Relaxed structures: Fm-3m Al(111) on P-31m CdAs2O6(10-12)

14 cells of Al(111) on 2 of CdAs2O6(10-12), with [1-21] along [1-210]; the film is strained by −0.6% and −1.4% in the plane and +1.0% along its normal. The learned potential PET-MAD placed the film on the substrate, for up to three pairs of terminations. DFT then relaxed up to 6 Å on each side of the interface, with the rest of the substrate held and the rest of the film rigid, and the same atoms of each slab alone.

The strained slab of Fm-3m Al(111) alone (Al84), relaxed in r2SCAN+rVV10:
84
Lattice="4.8442 0 0 0 19.4099 0 0 0 25.6" pbc="T T F"
Al 1.723 0.87 6.997
Al 4.145 2.256 6.997
Al 1.723 3.643 6.997
Al 4.145 5.029 6.997
Al 1.723 6.415 6.997
Al 4.145 7.802 6.997
Al 1.723 9.188 6.997
Al 4.145 10.575 6.997
Al 1.723 11.961 6.997
Al 4.145 13.348 6.997
Al 1.723 14.734 6.997
Al 4.145 16.12 6.997
Al 1.723 17.507 6.997
Al 4.145 18.893 6.997
Al 0.112 0.876 9.329
Al 2.534 2.263 9.329
Al 0.112 3.649 9.329
Al 2.534 5.036 9.329
Al 0.112 6.422 9.329
Al 2.534 7.809 9.329
Al 0.112 9.195 9.329
Al 2.534 10.581 9.329
Al 0.112 11.968 9.329
Al 2.534 13.354 9.329
Al 0.112 14.741 9.329
Al 2.534 16.127 9.329
Al 0.112 17.514 9.329
Al 2.534 18.9 9.329
Al 3.342 0.881 11.64
Al 0.92 2.267 11.64
Al 3.342 3.654 11.64
Al 0.92 5.04 11.64
Al 3.342 6.426 11.64
Al 0.92 7.813 11.64
Al 3.342 9.199 11.64
Al 0.92 10.586 11.64
Al 3.342 11.972 11.64
Al 0.92 13.358 11.64
Al 3.342 14.745 11.64
Al 0.92 16.131 11.64
Al 3.342 17.518 11.64
Al 0.92 18.904 11.64
Al 1.727 0.881 13.959
Al 4.149 2.267 13.959
Al 1.727 3.654 13.959
Al 4.149 5.04 13.959
Al 1.727 6.426 13.959
Al 4.149 7.813 13.959
Al 1.727 9.199 13.959
Al 4.149 10.586 13.959
Al 1.727 11.972 13.959
Al 4.149 13.358 13.959
Al 1.727 14.745 13.959
Al 4.149 16.131 13.959
Al 1.727 17.518 13.959
Al 4.149 18.904 13.959
Al 0.113 0.876 16.271
Al 2.535 2.262 16.271
Al 0.113 3.649 16.271
Al 2.535 5.035 16.271
Al 0.113 6.422 16.271
Al 2.535 7.808 16.271
Al 0.113 9.194 16.271
Al 2.535 10.581 16.271
Al 0.113 11.967 16.271
Al 2.535 13.354 16.271
Al 0.113 14.74 16.271
Al 2.535 16.127 16.271
Al 0.113 17.513 16.271
Al 2.535 18.899 16.271
Al 3.346 0.87 18.604
Al 0.924 2.256 18.604
Al 3.346 3.643 18.604
Al 0.924 5.029 18.604
Al 3.346 6.416 18.604
Al 0.924 7.802 18.604
Al 3.346 9.188 18.604
Al 0.924 10.575 18.604
Al 3.346 11.961 18.604
Al 0.924 13.348 18.604
Al 3.346 14.734 18.604
Al 0.924 16.121 18.604
Al 3.346 17.507 18.604
Al 0.924 18.893 18.604
